Relaxed structures from a DFT study of these cases:
- dichlorobis(cyclopentadienyl)hafnium adsorbed on a full inhibitor layer of acetic acid (bound by AcOH → C2H3O2* + ½ H2; 6.7 per nm²) on bare Cu(111)
- the reaction [C2H3O2]* + HfCp2Cl2 → Cl* + [C2H3O2]Hf(C5H5)2Cl* (HfCp2Cl2 = dichlorobis(cyclopentadienyl)hafnium) at a full inhibitor layer of acetic acid (bound by AcOH → C2H3O2* + ½ H2; 6.7 per nm²) on bare Cu(111)
- dichlorobis(cyclopentadienyl)hafnium adsorbed on a full inhibitor layer of acetic acid (bound by AcOH → C2H3O2* + ½ H2; 6.7 per nm²), less one molecule per cell, on bare Cu(111)
- the reaction [C2H3O2]* + HfCp2Cl2 → Cl* + [C2H3O2]Hf(C5H5)2Cl* (HfCp2Cl2 = dichlorobis(cyclopentadienyl)hafnium) at a full inhibitor layer of acetic acid (bound by AcOH → C2H3O2* + ½ H2; 6.7 per nm²), less one molecule per cell, on bare Cu(111)
- the reaction HfCp2Cl2 → Hf(C5H5)2Cl* + Cl* (HfCp2Cl2 = dichlorobis(cyclopentadienyl)hafnium) at a full inhibitor layer of acetic acid (bound by AcOH → C2H3O2* + ½ H2; 6.7 per nm²), less one molecule per cell, on bare Cu(111)

They can include metastable forms and reference structures, such as a clean host or a free molecule. Learned potentials proposed many of the starting structures, and made any amorphous part.

A slab (C30Cl2Cu108H40HfO20), relaxed in r2SCAN+rVV10 with the first 54 atoms held:
201
Lattice="13.0813 0 0 -6.5407 11.3288 0 0 0 30" pbc="T T F"
Cu 2.907 0 6
Cu 7.267 0 6
Cu 11.628 0 6
Cu 0.727 1.259 6
Cu 5.087 1.259 6
Cu 9.448 1.259 6
Cu -1.454 2.518 6
Cu 2.907 2.518 6
Cu 7.267 2.518 6
Cu 0.727 3.776 6
Cu 5.087 3.776 6
Cu 9.448 3.776 6
Cu -1.454 5.035 6
Cu 2.907 5.035 6
Cu 7.267 5.035 6
Cu -3.634 6.294 6
Cu 0.727 6.294 6
Cu 5.087 6.294 6
Cu -1.454 7.553 6
Cu 2.907 7.553 6
Cu 7.267 7.553 6
Cu -3.634 8.811 6
Cu 0.727 8.811 6
Cu 5.087 8.811 6
Cu -5.814 10.07 6
Cu -1.453 10.07 6
Cu 2.907 10.07 6
Cu 1.454 0 8.056
Cu 5.814 0 8.056
Cu 10.174 0 8.056
Cu -0.727 1.259 8.056
Cu 3.634 1.259 8.056
Cu 7.994 1.259 8.056
Cu 1.454 2.518 8.056
Cu 5.814 2.518 8.056
Cu 10.174 2.518 8.056
Cu -0.727 3.776 8.056
Cu 3.634 3.776 8.056
Cu 7.994 3.776 8.056
Cu -2.907 5.035 8.056
Cu 1.454 5.035 8.056
Cu 5.814 5.035 8.056
Cu -0.727 6.294 8.056
Cu 3.634 6.294 8.056
Cu 7.994 6.294 8.056
Cu -2.907 7.553 8.056
Cu 1.454 7.553 8.056
Cu 5.814 7.553 8.056
Cu -5.087 8.811 8.056
Cu -0.727 8.811 8.056
Cu 3.634 8.811 8.056
Cu -2.907 10.07 8.056
Cu 1.454 10.07 8.056
Cu 5.814 10.07 8.056
Cu 6.514 1.242 10.071
Cu 10.904 1.24 10.133
Cu 4.342 2.49 10.141
Cu 8.733 2.502 10.08
Cu 2.159 3.736 10.086
Cu 6.543 3.745 10.081
Cu 10.894 3.755 10.14
Cu -0.019 5 10.118
Cu 4.361 5.013 10.077
Cu 8.692 5.009 10.087
Cu -2.185 6.273 10.069
Cu 2.16 6.288 10.09
Cu 6.517 6.283 10.124
Cu -0.007 7.536 10.052
Cu 4.348 7.539 10.139
Cu 8.691 7.56 10.081
Cu -2.209 8.807 10.127
Cu 2.196 8.8 10.083
Cu -0.026 10.048 10.053
Cu -2.204 11.315 10.125
Cu 2.195 11.31 10.092
Cu 2.166 1.247 10.157
Cu 0 2.488 10.167
Cu 6.53 8.796 10.152
Cu -4.386 10.051 10.162
Cu 4.361 10.062 10.156
Cu 6.538 11.312 10.191
Cu 2.897 5.03 12.018
Cu 9.436 6.269 12.007
Cu 0.721 8.811 12.021
Cu 0.707 11.278 12.019
Cu 9.426 1.251 12.122
Cu 7.279 2.436 12.063
Cu 5.119 3.746 12.095
Cu 9.408 3.801 12.144
Cu 7.244 4.985 12.129
Cu 0.709 6.293 12.097
Cu -1.445 7.538 12.062
Cu -1.43 10.04 12.143
Cu -3.624 11.293 12.146
Cu 11.585 0.001 12.219
Cu 5.109 1.24 12.178
Cu 11.619 2.52 12.169
Cu 2.937 2.552 12.196
Cu 0.726 3.793 12.164
Cu -1.515 5.025 12.161
Cu 5.014 6.27 12.164
Cu 2.844 7.521 12.157
Cu 7.263 7.474 12.162
Cu -3.623 8.751 12.193
Cu 5.057 8.78 12.161
Cu 7.248 10.015 12.235
Cu 2.855 10.053 12.168
Cu 0.753 1.247 12.256
O -0.327 7.147 13.748
O 8.393 1.718 13.841
O 6.16 4.162 13.842
O 1.12 4.28 14.05
O 7.705 6.934 14.05
O -0.882 10.192 14.026
O 5.497 1.105 14.118
O 11.57 2.468 14.111
O 3.104 3.226 14.108
O 9.035 3.845 14.12
O -1.618 5.366 14.138
O 4.862 5.957 14.139
O 2.503 7.62 14.097
O -3.441 8.074 14.068
O 5.125 8.754 14.096
O 2.348 9.863 14.072
O -3.614 11.314 14.075
O 11.372 0.235 14.168
O 1.067 1.227 14.228
O 7.126 9.755 14.195
C -0.901 6.304 14.534
C 8.627 2.753 14.566
C 2.158 3.872 14.642
C 5.55 5.016 14.581
C 8.76 7.353 14.617
C -0.892 11.299 14.642
C 2.05 0.614 14.723
C 11.489 1.366 14.713
C 2.406 8.743 14.656
C 6.115 9.218 14.718
C 8.344 2.595 16.028
H 9.429 5.896 15.965
C -0.649 6.508 15.992
C 8.999 6.901 16.027
H 7.26 2.545 16.139
C 2.275 4.235 16.099
C 5.696 4.844 16.062
H 2.582 5.284 16.149
H 0.43 6.436 16.145
C -0.65 11.228 16.126
C 2.258 0.641 16.214
C 11.545 1.399 16.218
C 2.307 8.763 16.16
C 6.067 9.106 16.219
H 5.385 3.835 16.335
H 6.75 4.95 16.319
H -0.962 7.516 16.27
H 0.419 11.059 16.276
H 3.233 1.09 16.407
H 8.749 1.648 16.38
H 1.247 8.776 16.428
H -0.543 1.059 16.513
H -3.384 7.555 16.542
H 5.719 8.109 16.491
H 10.818 0.705 16.64
H 5.608 0.827 16.618
H 11.379 2.408 16.592
H 8.744 3.426 16.605
H 3.015 3.621 16.605
H 1.299 4.138 16.574
H 5.103 5.582 16.598
H -1.175 5.769 16.592
H 8.06 6.835 16.574
H 2.775 7.876 16.585
H 2.769 9.668 16.552
H 5.339 9.83 16.59
H -1.192 10.385 16.553
H -4.251 10.945 16.587
H 1.487 1.211 16.727
H 7.038 9.31 16.664
H 0.649 7.198 18.386
H -0.014 4.616 18.601
Cl 10.176 5.015 18.817
Cl -1.985 8.569 18.889
C 0.498 6.655 19.305
C 0.151 5.299 19.418
Hf -1.842 6.606 20.26
H 8.136 7.215 20.405
C 0.554 7.206 20.612
C -0.023 5 20.794
H 0.778 8.234 20.853
C 8.919 7.083 21.136
H -0.304 4.041 21.202
H -3.368 9.142 21.389
H 8.895 4.888 21.489
C 0.261 6.175 21.53
C 9.322 5.853 21.707
C -3.33 8.098 21.654
C -2.385 7.498 22.512
C -2.658 6.101 22.55
H 0.236 6.272 22.604
H -2.121 5.362 23.124
H -1.605 8.011 23.054

A slab (C30Cl2Cu108H40HfO20), relaxed in r2SCAN+rVV10 with the first 54 atoms held:
201
Lattice="13.0813 0 0 -6.5407 11.3288 0 0 0 30" pbc="T T F"
Cu 2.907 0 6
Cu 7.267 0 6
Cu 11.628 0 6
Cu 0.727 1.259 6
Cu 5.087 1.259 6
Cu 9.448 1.259 6
Cu -1.454 2.518 6
Cu 2.907 2.518 6
Cu 7.267 2.518 6
Cu 0.727 3.776 6
Cu 5.087 3.776 6
Cu 9.448 3.776 6
Cu -1.454 5.035 6
Cu 2.907 5.035 6
Cu 7.267 5.035 6
Cu -3.634 6.294 6
Cu 0.727 6.294 6
Cu 5.087 6.294 6
Cu -1.454 7.553 6
Cu 2.907 7.553 6
Cu 7.267 7.553 6
Cu -3.634 8.811 6
Cu 0.727 8.811 6
Cu 5.087 8.811 6
Cu -5.814 10.07 6
Cu -1.453 10.07 6
Cu 2.907 10.07 6
Cu 1.454 0 8.056
Cu 5.814 0 8.056
Cu 10.174 0 8.056
Cu -0.727 1.259 8.056
Cu 3.634 1.259 8.056
Cu 7.994 1.259 8.056
Cu 1.454 2.518 8.056
Cu 5.814 2.518 8.056
Cu 10.174 2.518 8.056
Cu -0.727 3.776 8.056
Cu 3.634 3.776 8.056
Cu 7.994 3.776 8.056
Cu -2.907 5.035 8.056
Cu 1.454 5.035 8.056
Cu 5.814 5.035 8.056
Cu -0.727 6.294 8.056
Cu 3.634 6.294 8.056
Cu 7.994 6.294 8.056
Cu -2.907 7.553 8.056
Cu 1.454 7.553 8.056
Cu 5.814 7.553 8.056
Cu -5.087 8.811 8.056
Cu -0.727 8.811 8.056
Cu 3.634 8.811 8.056
Cu -2.907 10.07 8.056
Cu 1.454 10.07 8.056
Cu 5.814 10.07 8.056
Cu 6.509 1.243 10.061
Cu 10.901 1.242 10.136
Cu 4.338 2.489 10.141
Cu 8.734 2.502 10.079
Cu 2.155 3.729 10.083
Cu 6.54 3.75 10.073
Cu 10.895 3.758 10.145
Cu -0.021 5.004 10.121
Cu 4.361 5.012 10.074
Cu 8.695 5.007 10.084
Cu -2.178 6.276 10.071
Cu 2.156 6.278 10.083
Cu 6.52 6.283 10.117
Cu 4.351 7.535 10.13
Cu 0.004 7.55 10.074
Cu 8.698 7.561 10.081
Cu -2.21 8.805 10.132
Cu 2.19 8.791 10.084
Cu 6.533 8.796 10.144
Cu -0.024 10.041 10.068
Cu 4.364 10.06 10.139
Cu -2.207 11.31 10.13
Cu 2.194 11.314 10.082
Cu 2.167 1.242 10.157
Cu -0.006 2.489 10.162
Cu -4.383 10.05 10.174
Cu 6.536 11.31 10.182
Cu 7.271 2.449 12.048
Cu 2.902 5.013 12.011
Cu 9.442 6.266 12.001
Cu 0.706 11.311 12.005
Cu 9.41 1.251 12.134
Cu 5.117 3.742 12.091
Cu 9.404 3.792 12.147
Cu 7.247 4.983 12.124
Cu 0.712 6.292 12.104
Cu -1.436 7.542 12.071
Cu 2.862 7.484 12.133
Cu 7.266 7.481 12.143
Cu 0.746 8.839 12.089
Cu 5.053 8.776 12.147
Cu -1.434 10.04 12.149
Cu 2.882 10.053 12.125
Cu 0.742 1.243 12.227
Cu 5.107 1.237 12.174
Cu 2.933 2.545 12.2
Cu 11.613 2.519 12.173
Cu 0.721 3.789 12.16
Cu -1.516 5.027 12.179
Cu 5.03 6.261 12.161
Cu -3.62 8.749 12.216
Cu 7.244 10.015 12.234
Cu -3.627 11.294 12.17
Cu 5.036 11.326 12.213
O 6.154 4.124 13.838
O -0.308 7.143 13.755
O 8.5 1.645 13.916
O 1.977 9.643 13.891
O 1.107 4.295 14.038
O 7.707 6.901 14.011
O 2.902 0.041 14.111
O 5.547 1.078 14.094
O 11.551 2.448 14.113
O 3.089 3.24 14.111
O 9.019 3.817 14.11
O 4.905 5.953 14.136
O 2.55 7.489 14.102
O -3.459 8.072 14.114
O 5.085 8.767 14.084
O -1.017 10.156 14.061
O 11.328 0.217 14.166
O 1.014 1.245 14.184
O -1.611 5.376 14.162
O 7.102 9.74 14.19
C 8.665 2.717 14.591
C 2.152 3.91 14.634
C 5.561 4.99 14.576
C -0.896 6.317 14.553
C 8.759 7.295 14.604
C 2.295 8.614 14.584
C -0.903 11.272 14.64
C 1.998 0.668 14.72
C 11.466 1.346 14.713
C 6.089 9.2 14.707
H 9.319 5.689 15.824
C -0.669 6.565 16.009
C 8.993 6.723 15.972
C 8.37 2.615 16.059
C 2.295 4.34 16.069
C 5.69 4.805 16.058
H 2.636 5.379 16.054
C 2.327 8.803 16.071
C -0.561 11.241 16.105
C 2.114 0.726 16.219
C 11.546 1.375 16.217
H 7.287 2.549 16.163
H 0.405 6.532 16.198
H -0.999 7.578 16.246
C 6.063 9.047 16.205
H 0.529 11.264 16.18
H 5.36 3.798 16.319
H 6.742 4.891 16.327
H 2.869 9.722 16.295
H 1.305 8.918 16.437
H 3.162 0.707 16.512
H -0.529 1.06 16.494
H 8.794 1.697 16.461
H 8.062 6.709 16.538
H -3.316 7.257 16.514
H 5.612 8.089 16.465
H 5.583 0.79 16.613
H 1.623 1.612 16.616
H 11.371 2.38 16.596
H 8.744 3.48 16.604
H 3.026 3.731 16.594
H 1.327 4.304 16.567
H 5.103 5.548 16.594
H -1.188 5.84 16.63
H 2.796 7.953 16.562
H 7.067 9.129 16.619
H 5.442 9.841 16.624
H -0.911 10.321 16.569
H -4.911 11.168 16.634
H 10.842 0.667 16.653
H -2.9 9.28 17.239
C -3.223 9.503 18.245
H 8.206 8.057 18.574
H -1.838 11.135 18.85
C -4.275 8.873 18.941
Cl -0.116 8.598 18.988
C -2.671 10.495 19.093
Cl -2.795 6.144 19.33
Hf -2.166 8.291 20.193
C -4.356 9.444 20.231
C -3.367 10.463 20.317
H -5.063 9.172 21
H -3.182 11.101 21.167
H 0.599 7.989 21.721
H -0.961 5.817 21.76
C -1.255 6.817 22.036
C -0.437 7.958 22.015
C -2.561 7.218 22.42
C -1.232 9.079 22.361
H -0.893 10.102 22.423
H -3.421 6.572 22.507
C -2.539 8.61 22.643
H -3.375 9.215 22.956

A slab (C30Cl2Cu108H40HfO20), relaxed in r2SCAN+rVV10 with the first 54 atoms held:
201
Lattice="13.0813 0 0 -6.5407 11.3288 0 0 0 30" pbc="T T F"
Cu 2.907 0 6
Cu 7.267 0 6
Cu 11.628 0 6
Cu 0.727 1.259 6
Cu 5.087 1.259 6
Cu 9.448 1.259 6
Cu -1.454 2.518 6
Cu 2.907 2.518 6
Cu 7.267 2.518 6
Cu 0.727 3.776 6
Cu 5.087 3.776 6
Cu 9.448 3.776 6
Cu -1.454 5.035 6
Cu 2.907 5.035 6
Cu 7.267 5.035 6
Cu -3.634 6.294 6
Cu 0.727 6.294 6
Cu 5.087 6.294 6
Cu -1.454 7.553 6
Cu 2.907 7.553 6
Cu 7.267 7.553 6
Cu -3.634 8.811 6
Cu 0.727 8.811 6
Cu 5.087 8.811 6
Cu -5.814 10.07 6
Cu -1.453 10.07 6
Cu 2.907 10.07 6
Cu 1.454 0 8.056
Cu 5.814 0 8.056
Cu 10.174 0 8.056
Cu -0.727 1.259 8.056
Cu 3.634 1.259 8.056
Cu 7.994 1.259 8.056
Cu 1.454 2.518 8.056
Cu 5.814 2.518 8.056
Cu 10.174 2.518 8.056
Cu -0.727 3.776 8.056
Cu 3.634 3.776 8.056
Cu 7.994 3.776 8.056
Cu -2.907 5.035 8.056
Cu 1.454 5.035 8.056
Cu 5.814 5.035 8.056
Cu -0.727 6.294 8.056
Cu 3.634 6.294 8.056
Cu 7.994 6.294 8.056
Cu -2.907 7.553 8.056
Cu 1.454 7.553 8.056
Cu 5.814 7.553 8.056
Cu -5.087 8.811 8.056
Cu -0.727 8.811 8.056
Cu 3.634 8.811 8.056
Cu -2.907 10.07 8.056
Cu 1.454 10.07 8.056
Cu 5.814 10.07 8.056
Cu 8.701 5.012 10.045
Cu -2.197 6.253 10.048
Cu 2.161 1.222 10.092
Cu 6.522 1.216 10.057
Cu 10.89 1.26 10.145
Cu -0.013 2.503 10.115
Cu 4.377 2.49 10.123
Cu 8.733 2.494 10.075
Cu 2.166 3.763 10.077
Cu 6.514 3.763 10.059
Cu 10.894 3.782 10.109
Cu -0.038 5.021 10.085
Cu 4.353 5.02 10.127
Cu 2.189 6.274 10.13
Cu 6.517 6.313 10.094
Cu 0.003 7.512 10.101
Cu 8.706 7.565 10.088
Cu -2.192 8.786 10.133
Cu 2.169 8.79 10.14
Cu -0.006 10.011 10.107
Cu -2.192 11.301 10.135
Cu 2.197 11.313 10.122
Cu 4.353 7.557 10.153
Cu 6.536 8.809 10.157
Cu -4.372 10.055 10.17
Cu 4.353 10.073 10.17
Cu 6.527 11.318 10.171
Cu 2.937 2.501 12.039
Cu 7.247 2.485 11.994
Cu 7.248 4.997 12.03
Cu 9.409 6.232 11.999
Cu -1.508 7.385 12.029
Cu 0.703 11.286 12.049
Cu -1.5 2.631 12.107
Cu 0.7 3.78 12.067
Cu 9.381 3.796 12.085
Cu 0.723 6.216 12.105
Cu 2.917 0.002 12.171
Cu 11.576 0.083 12.221
Cu 5.123 1.235 12.179
Cu 0.746 1.307 12.178
Cu 9.375 1.293 12.197
Cu 5.137 3.726 12.184
Cu 2.952 4.95 12.15
Cu 5.103 6.274 12.151
Cu 2.895 7.499 12.178
Cu 7.292 7.507 12.163
Cu 0.651 8.692 12.199
Cu -3.619 8.766 12.191
Cu 5.091 8.832 12.185
Cu -1.449 10.014 12.151
Cu -5.815 10.088 12.22
Cu 2.834 10.056 12.181
O 0.56 4.881 13.785
O -1.526 6.604 13.899
Cu -2.595 5.053 13.993
O 2.971 0.347 14.103
O 5.762 1.037 14.07
O 1.216 1.741 14.099
O 8.84 1.673 14.138
O -1.454 2.794 14.059
O 5.518 3.895 14.132
O 2.744 4.593 14.139
O 5.175 6.112 14.079
O 7.766 7.104 14.056
O 2.809 7.639 14.125
O 5.218 8.973 14.117
O 2.496 9.867 14.096
O -1.218 10.168 14.08
O 11.552 0.556 14.151
O 8.982 3.911 14.228
O 0.201 7.954 14.168
O -3.573 8.514 14.156
O 7.16 10.08 14.195
C 1.581 4.773 14.551
C -0.944 11.253 14.65
C 2.171 1.132 14.666
C 11.658 1.687 14.681
C 8.665 2.761 14.72
C 5.327 5.022 14.676
C -0.736 7.308 14.651
C -4.426 7.759 14.679
C 2.67 8.758 14.679
C 6.152 9.547 14.729
H 6.869 2.633 15.738
C 7.918 2.757 16.019
C 1.351 4.935 16.025
C 2.427 1.409 16.125
C -1.039 7.398 16.106
C -0.749 11.198 16.142
C 11.817 1.736 16.174
H 3.312 2.049 16.182
C 5.294 5.088 16.182
H 1.505 5.996 16.248
C 8.686 7.566 16.174
H -1.8 8.174 16.201
C 2.658 8.782 16.185
C 6.03 9.586 16.23
H 0.331 4.663 16.295
H 0.278 10.87 16.329
H -3.779 6.694 16.402
H 12.513 0.961 16.485
H -0.917 2.716 16.486
H 6.244 5.508 16.523
H 4.496 5.765 16.486
H -1.445 6.471 16.5
H 7.682 7.368 16.543
H 1.653 8.517 16.516
H 5.184 10.226 16.479
H 2.655 0.477 16.642
H 5.646 0.847 16.596
H 10.85 1.542 16.648
H 1.586 1.917 16.591
H 8.217 1.903 16.626
H 8.049 3.692 16.557
H 5.156 4.104 16.625
H 2.082 4.361 16.591
H 3.361 8.048 16.576
H 5.803 8.585 16.599
H 2.892 9.779 16.555
H -1.427 10.467 16.58
H -0.166 7.708 16.674
H -3.968 8.432 16.677
H 6.936 9.969 16.696
Cl 10.461 4.522 17.566
H -0.116 3.489 18.613
H 7.66 5.418 18.702
H 0.496 6.065 19.013
H 8.481 2.976 19.43
Cl -2.332 7.625 19.41
C -0.268 4.042 19.526
C 8.1 5.159 19.653
C 0.057 5.397 19.737
Hf -2.465 5.268 19.832
C 8.541 3.867 20.037
C -0.895 3.55 20.693
C 8.382 6.047 20.708
H 8.194 7.108 20.706
H -1.26 2.544 20.836
C -0.334 5.739 21.058
C 9.106 3.964 21.324
H -0.232 6.712 21.511
C -0.915 4.6 21.651
C 9.03 5.322 21.736
H 9.526 3.151 21.894
H -1.305 4.535 22.655
H 9.372 5.722 22.678

A slab (C30Cl2Cu108H40HfO20), relaxed in r2SCAN+rVV10 with the first 54 atoms held:
201
Lattice="13.0813 0 0 -6.5407 11.3288 0 0 0 30" pbc="T T F"
Cu 2.907 0 6
Cu 7.267 0 6
Cu 11.628 0 6
Cu 0.727 1.259 6
Cu 5.087 1.259 6
Cu 9.448 1.259 6
Cu -1.454 2.518 6
Cu 2.907 2.518 6
Cu 7.267 2.518 6
Cu 0.727 3.776 6
Cu 5.087 3.776 6
Cu 9.448 3.776 6
Cu -1.454 5.035 6
Cu 2.907 5.035 6
Cu 7.267 5.035 6
Cu -3.634 6.294 6
Cu 0.727 6.294 6
Cu 5.087 6.294 6
Cu -1.454 7.553 6
Cu 2.907 7.553 6
Cu 7.267 7.553 6
Cu -3.634 8.811 6
Cu 0.727 8.811 6
Cu 5.087 8.811 6
Cu -5.814 10.07 6
Cu -1.453 10.07 6
Cu 2.907 10.07 6
Cu 1.454 0 8.056
Cu 5.814 0 8.056
Cu 10.174 0 8.056
Cu -0.727 1.259 8.056
Cu 3.634 1.259 8.056
Cu 7.994 1.259 8.056
Cu 1.454 2.518 8.056
Cu 5.814 2.518 8.056
Cu 10.174 2.518 8.056
Cu -0.727 3.776 8.056
Cu 3.634 3.776 8.056
Cu 7.994 3.776 8.056
Cu -2.907 5.035 8.056
Cu 1.454 5.035 8.056
Cu 5.814 5.035 8.056
Cu -0.727 6.294 8.056
Cu 3.634 6.294 8.056
Cu 7.994 6.294 8.056
Cu -2.907 7.553 8.056
Cu 1.454 7.553 8.056
Cu 5.814 7.553 8.056
Cu -5.087 8.811 8.056
Cu -0.727 8.811 8.056
Cu 3.634 8.811 8.056
Cu -2.907 10.07 8.056
Cu 1.454 10.07 8.056
Cu 5.814 10.07 8.056
Cu -0.002 7.525 10.04
Cu 2.168 1.248 10.146
Cu 6.509 1.238 10.061
Cu 10.902 1.265 10.122
Cu 8.741 2.517 10.076
Cu 2.141 3.744 10.091
Cu 6.533 3.76 10.064
Cu -0.03 5.004 10.11
Cu 4.362 5.014 10.078
Cu 8.712 5.001 10.117
Cu -2.191 6.254 10.058
Cu 2.162 6.286 10.101
Cu 6.524 6.289 10.131
Cu 4.347 7.539 10.138
Cu 8.71 7.538 10.107
Cu -2.205 8.811 10.098
Cu 2.198 8.8 10.086
Cu -0.023 10.048 10.054
Cu 4.363 10.054 10.138
Cu -2.207 11.318 10.136
Cu 2.197 11.313 10.091
Cu -0.016 2.501 10.168
Cu 4.34 2.497 10.153
Cu -2.179 3.776 10.188
Cu 6.545 8.784 10.164
Cu -4.382 10.054 10.163
Cu 6.549 11.307 10.153
Cu 7.262 2.46 12.005
Cu 2.907 5.025 12.026
Cu -1.486 7.511 11.976
Cu 0.71 8.797 12.01
Cu 0.704 11.288 12.02
Cu 11.599 0.017 12.115
Cu 9.41 1.269 12.103
Cu 5.134 3.756 12.116
Cu 7.272 4.97 12.123
Cu -3.589 6.215 12.062
Cu 0.707 6.253 12.083
Cu 5.033 6.274 12.149
Cu -3.613 8.757 12.149
Cu -1.427 10.043 12.134
Cu 0.734 1.261 12.207
Cu 5.112 1.251 12.196
Cu 11.607 2.549 12.207
Cu 2.914 2.558 12.175
Cu 0.681 3.801 12.166
Cu 9.43 3.775 12.212
Cu 7.308 7.447 12.204
Cu 2.836 7.521 12.177
Cu 5.068 8.773 12.156
Cu 7.254 10.013 12.234
Cu 2.852 10.054 12.17
Cu -3.63 11.317 12.174
O -0.463 7.017 13.577
O 8.469 1.566 13.907
O 6.169 4.202 13.906
O 11.392 0.221 14.034
O 2.98 3.46 14.002
O -0.957 10.157 14.049
O 2.867 0.097 14.126
O 0.892 4.289 14.113
O 4.893 6.025 14.122
O 7.81 7.079 14.149
O 2.424 7.663 14.124
O -3.445 8.388 14.07
O 5.107 8.767 14.097
O 2.411 9.912 14.11
O 5.46 1.071 14.158
O 0.98 1.308 14.172
O 7.073 9.834 14.215
O 11.483 2.438 14.281
O 9.078 3.673 14.344
O -2.047 5.766 14.517
C 2.035 4.066 14.598
C 5.602 5.117 14.6
C -1.114 6.587 14.599
C 1.95 0.719 14.718
C 11.324 1.249 14.727
C 8.516 2.573 14.665
C -4.317 7.717 14.682
C 2.423 8.791 14.69
C 6.054 9.299 14.727
C -1.024 11.254 14.676
Cu -2.275 3.951 15.444
H -0.694 8.303 15.703
H 6.77 2.379 15.771
H 2.713 5.654 15.775
C -0.66 7.225 15.874
C 7.837 2.431 15.992
C 2.365 4.631 15.951
H 0.383 6.95 16.042
C 5.833 5.101 16.084
H 10.327 0.183 16.247
C 2.062 0.81 16.219
C 11.002 1.033 16.176
C -4.199 7.721 16.181
C 2.396 8.805 16.2
C 5.958 9.246 16.231
C -1.012 11.14 16.18
H 6.903 5.236 16.252
H 3.168 4.067 16.421
H 2.853 1.527 16.453
H 8.125 1.49 16.46
H 5.549 4.134 16.501
H -3.163 7.58 16.471
H 6.138 8.218 16.548
H -4.49 8.711 16.533
H 1.363 8.769 16.544
H 4.951 9.512 16.541
H -1.748 10.394 16.48
H -0.028 10.789 16.5
H 10.549 1.911 16.632
H 8.047 3.271 16.647
H 1.5 4.671 16.606
H 5.274 5.899 16.565
H 2.919 7.938 16.602
H 2.836 9.725 16.579
H -4.187 11.174 16.634
H 5.312 0.765 16.656
H 11.923 0.796 16.712
H 1.127 1.153 16.658
H -0.433 4.911 16.652
H -1.254 6.963 16.744
H 8.241 6.978 16.651
H 6.686 9.903 16.703
H -3.042 5.551 17.1
C -1.155 4.313 17.184
C -2.539 4.65 17.416
C -0.808 3.267 18.098
H 0.16 2.791 18.161
C 10.068 3.781 18.456
C 11.111 2.895 18.805
H 9.064 3.768 18.854
Cl 0.767 6.125 19.015
H 11.035 2.078 19.505
Cl -2.717 7.063 19.466
Hf -1.315 5.127 19.655
H -0.296 2.627 21.279
C -0.705 3.596 21.519
H 10.172 3.221 21.597
C -2.083 3.91 21.688
C 0.036 4.775 21.738
H 1.105 4.876 21.651
C -2.18 5.279 22.001
C -0.873 5.822 22.013
H -3.094 5.832 22.151
H -0.619 6.859 22.169
